Relaxed structures from a DFT study of N2 adsorbed on Si-terminated hexagonal MoSi2(10-11)

They can include metastable forms and reference structures, such as a clean host or a free molecule. Learned potentials proposed many of the starting structures, and made any amorphous part.

A slab (Mo18N2Si42), relaxed in rev-vdW-DF2 with the first 27 atoms held:
62
Lattice="10.3614 0 0 -1.1248 10.3002 0 0 0 22.5" pbc="T T F"
Si 4.466 0.665 6
Si 9.451 2.389 6.018
Si 7.545 4.098 6
Si 2.169 5.822 6.018
Si 0.262 7.532 6
Si 5.248 9.255 6.018
Si 1.502 1.751 6.596
Si 4.58 5.184 6.596
Si 7.659 8.617 6.596
Si 7.383 1.099 7.139
Mo 5.476 2.832 7.148
Si 0.1 4.532 7.139
Mo 8.555 6.265 7.148
Si 3.179 7.965 7.139
Mo 1.273 9.699 7.148
Mo 9.818 0.487 7.717
Mo 2.536 3.92 7.717
Mo 5.614 7.354 7.717
Si 3.408 1.566 8.296
Mo 8.417 3.292 8.287
Si 6.487 4.999 8.296
Mo 1.134 6.726 8.287
Si -0.796 8.433 8.296
Mo 4.213 10.159 8.287
Si 0.491 2.657 8.839
Si 3.57 6.09 8.839
Si 6.649 9.524 8.839
Si 1.379 0.368 9.381
Si 6.365 2.105 9.416
Si 4.468 3.802 9.364
Si 9.461 5.535 9.414
Si 7.555 7.233 9.369
Si 2.143 8.97 9.425
Si 4.529 8.334 10.014
Si 8.764 1.465 10.069
Si 1.492 4.908 10.082
Mo 2.345 2.547 10.481
Mo 5.433 5.995 10.487
Si 4.289 0.851 10.587
Si 7.357 4.248 10.558
Si 0.062 7.711 10.646
Mo 8.505 9.395 10.554
Mo 6.699 0.203 11.133
Mo 9.783 3.619 11.173
Mo 2.508 7.044 11.16
Mo 5.266 3.066 11.598
Mo 8.311 6.437 11.611
Mo 1.129 9.956 11.669
Si 0.285 1.259 11.798
Si 3.389 4.707 11.842
Si 6.309 8.129 11.752
Si 7.642 2.426 12.242
Si 0.38 5.804 12.221
Si 3.541 9.234 12.193
Si 8.664 0.129 12.826
Si 3.27 1.828 12.826
Si 1.465 3.44 12.83
Si 6.289 5.128 12.81
Si 4.55 6.857 12.88
Si 8.349 8.277 13.169
N 0.398 9.297 13.379
N -0.304 8.836 14.184

A slab (Mo18N2Si42), relaxed in rev-vdW-DF2 with the first 27 atoms held:
62
Lattice="10.3614 0 0 -1.1248 10.3002 0 0 0 22.5" pbc="T T F"
Si 4.466 0.665 6
Si 9.451 2.389 6.018
Si 7.545 4.098 6
Si 2.169 5.822 6.018
Si 0.262 7.532 6
Si 5.248 9.255 6.018
Si 1.502 1.751 6.596
Si 4.58 5.184 6.596
Si 7.659 8.617 6.596
Si 7.383 1.099 7.139
Mo 5.476 2.832 7.148
Si 0.1 4.532 7.139
Mo 8.555 6.265 7.148
Si 3.179 7.965 7.139
Mo 1.273 9.699 7.148
Mo 9.818 0.487 7.717
Mo 2.536 3.92 7.717
Mo 5.614 7.354 7.717
Si 3.408 1.566 8.296
Mo 8.417 3.292 8.287
Si 6.487 4.999 8.296
Mo 1.134 6.726 8.287
Si -0.796 8.433 8.296
Mo 4.213 10.159 8.287
Si 0.491 2.657 8.839
Si 3.57 6.09 8.839
Si 6.649 9.524 8.839
Si 1.392 0.373 9.373
Si 6.364 2.106 9.43
Si 4.47 3.807 9.374
Si 9.443 5.538 9.431
Si 7.549 7.24 9.374
Si 2.161 8.971 9.43
Si 8.768 1.482 10.085
Si 1.486 4.914 10.085
Si 4.565 8.347 10.084
Mo 2.343 2.558 10.477
Mo 5.421 5.992 10.478
Mo 8.5 9.425 10.477
Si 4.274 0.841 10.589
Si 7.353 4.273 10.591
Si 0.071 7.707 10.59
Mo 6.703 0.191 11.175
Mo 9.783 3.625 11.181
Mo 2.5 7.058 11.181
Mo 5.26 3.054 11.615
Mo 8.338 6.488 11.615
Mo 1.055 9.922 11.614
Si 0.317 1.28 11.831
Si 3.398 4.714 11.832
Si 6.475 8.149 11.834
Si 7.659 2.403 12.234
Si 0.377 5.84 12.232
Si 3.457 9.274 12.229
Si 8.774 0.021 12.826
Si 3.227 1.738 12.825
Si 1.494 3.452 12.827
Si 6.305 5.172 12.826
Si 4.574 6.889 12.828
Si 9.384 8.606 12.825
N 4.413 10.161 15.569
N 6.384 0.545 15.733

A slab (Mo18N2Si42), relaxed in rev-vdW-DF2 with the first 27 atoms held:
62
Lattice="10.3614 0 0 -1.1248 10.3002 0 0 0 22.5" pbc="T T F"
Si 4.466 0.665 6
Si 9.451 2.389 6.018
Si 7.545 4.098 6
Si 2.169 5.822 6.018
Si 0.262 7.532 6
Si 5.248 9.255 6.018
Si 1.502 1.751 6.596
Si 4.58 5.184 6.596
Si 7.659 8.617 6.596
Si 7.383 1.099 7.139
Mo 5.476 2.832 7.148
Si 0.1 4.532 7.139
Mo 8.555 6.265 7.148
Si 3.179 7.965 7.139
Mo 1.273 9.699 7.148
Mo 9.818 0.487 7.717
Mo 2.536 3.92 7.717
Mo 5.614 7.354 7.717
Si 3.408 1.566 8.296
Mo 8.417 3.292 8.287
Si 6.487 4.999 8.296
Mo 1.134 6.726 8.287
Si -0.796 8.433 8.296
Mo 4.213 10.159 8.287
Si 0.491 2.657 8.839
Si 3.57 6.09 8.839
Si 6.649 9.524 8.839
Si 1.379 0.368 9.388
Si 6.362 2.097 9.426
Si 4.472 3.804 9.37
Si 9.451 5.538 9.418
Si 7.553 7.237 9.368
Si 2.162 8.967 9.444
Si 8.769 1.482 10.08
Si 1.495 4.906 10.081
Si 4.579 8.338 10.058
Mo 2.347 2.545 10.483
Mo 5.43 5.987 10.474
Mo 8.511 9.422 10.475
Si 4.271 0.838 10.613
Si 7.354 4.257 10.567
Si 0.074 7.707 10.617
Mo 6.718 0.183 11.156
Mo 9.784 3.631 11.17
Mo 2.511 7.054 11.173
Mo 5.273 3.06 11.604
Mo 8.335 6.447 11.595
Si 3.409 4.713 11.843
Si 6.473 8.127 11.843
Mo 1.071 9.922 11.76
Si 0.298 1.291 11.852
Si 7.66 2.424 12.237
Si 0.399 5.818 12.225
Si 3.565 9.231 12.198
Si 8.765 0.077 12.822
Si 3.265 1.88 12.82
Si 1.459 3.478 12.825
Si 6.318 5.159 12.812
Si 9.1 8.502 12.814
Si 4.592 6.88 12.854
N 1.137 9.601 13.862
N 1.259 9.447 14.966

A slab (Mo18N2Si42), relaxed in rev-vdW-DF2 with the first 27 atoms held:
62
Lattice="10.3614 0 0 -1.1248 10.3002 0 0 0 22.5" pbc="T T F"
Si 4.466 0.665 6
Si 9.451 2.389 6.018
Si 7.545 4.098 6
Si 2.169 5.822 6.018
Si 0.262 7.532 6
Si 5.248 9.255 6.018
Si 1.502 1.751 6.596
Si 4.58 5.184 6.596
Si 7.659 8.617 6.596
Si 7.383 1.099 7.139
Mo 5.476 2.832 7.148
Si 0.1 4.532 7.139
Mo 8.555 6.265 7.148
Si 3.179 7.965 7.139
Mo 1.273 9.699 7.148
Mo 9.818 0.487 7.717
Mo 2.536 3.92 7.717
Mo 5.614 7.354 7.717
Si 3.408 1.566 8.296
Mo 8.417 3.292 8.287
Si 6.487 4.999 8.296
Mo 1.134 6.726 8.287
Si -0.796 8.433 8.296
Mo 4.213 10.159 8.287
Si 0.491 2.657 8.839
Si 3.57 6.09 8.839
Si 6.649 9.524 8.839
Si 1.391 0.373 9.374
Si 6.364 2.105 9.43
Si 4.471 3.806 9.373
Si 9.443 5.539 9.43
Si 7.549 7.24 9.374
Si 2.16 8.971 9.431
Si 8.768 1.48 10.084
Si 1.486 4.915 10.085
Si 4.565 8.348 10.085
Mo 2.343 2.559 10.477
Mo 5.422 5.992 10.477
Mo 8.5 9.425 10.478
Si 4.275 0.841 10.59
Si 7.353 4.274 10.589
Si 0.071 7.707 10.591
Mo 6.704 0.191 11.181
Mo 9.782 3.625 11.175
Mo 2.5 7.058 11.181
Mo 5.259 3.055 11.614
Mo 8.338 6.487 11.615
Mo 1.055 9.922 11.615
Si 0.317 1.282 11.834
Si 3.397 4.714 11.83
Si 6.476 8.148 11.832
Si 7.66 2.407 12.229
Si 0.376 5.836 12.234
Si 3.455 9.274 12.232
Si 8.777 0.022 12.829
Si 3.226 1.74 12.825
Si 1.491 3.454 12.826
Si 6.306 5.172 12.825
Si 4.573 6.886 12.827
Si 9.384 8.606 12.826
N 8.593 3.263 15.566
N 9.45 3.931 15.747

A slab (Mo18N2Si42), relaxed in rev-vdW-DF2 with the first 27 atoms held:
62
Lattice="10.3614 0 0 -1.1248 10.3002 0 0 0 22.5" pbc="T T F"
Si 4.466 0.665 6
Si 9.451 2.389 6.018
Si 7.545 4.098 6
Si 2.169 5.822 6.018
Si 0.262 7.532 6
Si 5.248 9.255 6.018
Si 1.502 1.751 6.596
Si 4.58 5.184 6.596
Si 7.659 8.617 6.596
Si 7.383 1.099 7.139
Mo 5.476 2.832 7.148
Si 0.1 4.532 7.139
Mo 8.555 6.265 7.148
Si 3.179 7.965 7.139
Mo 1.273 9.699 7.148
Mo 9.818 0.487 7.717
Mo 2.536 3.92 7.717
Mo 5.614 7.354 7.717
Si 3.408 1.566 8.296
Mo 8.417 3.292 8.287
Si 6.487 4.999 8.296
Mo 1.134 6.726 8.287
Si -0.796 8.433 8.296
Mo 4.213 10.159 8.287
Si 0.491 2.657 8.839
Si 3.57 6.09 8.839
Si 6.649 9.524 8.839
Si 1.392 0.373 9.373
Si 6.364 2.106 9.43
Si 4.47 3.807 9.374
Si 9.443 5.538 9.431
Si 7.549 7.24 9.374
Si 2.161 8.971 9.431
Si 8.768 1.482 10.085
Si 1.486 4.914 10.085
Si 4.565 8.347 10.084
Mo 2.343 2.558 10.477
Mo 5.421 5.992 10.478
Mo 8.5 9.425 10.477
Si 4.274 0.841 10.589
Si 7.353 4.273 10.592
Si 0.071 7.708 10.59
Mo 6.703 0.191 11.175
Mo 9.783 3.625 11.181
Mo 2.5 7.058 11.181
Mo 5.26 3.054 11.615
Mo 8.338 6.488 11.615
Mo 1.055 9.921 11.614
Si 0.318 1.281 11.83
Si 3.398 4.715 11.832
Si 6.475 8.149 11.835
Si 7.659 2.402 12.234
Si 0.377 5.84 12.232
Si 3.457 9.274 12.229
Si 8.774 0.021 12.826
Si 3.227 1.738 12.825
Si 1.494 3.453 12.827
Si 6.304 5.172 12.826
Si 4.574 6.889 12.829
Si 9.384 8.606 12.825
N 4.412 10.097 15.567
N 6.396 0.46 15.753
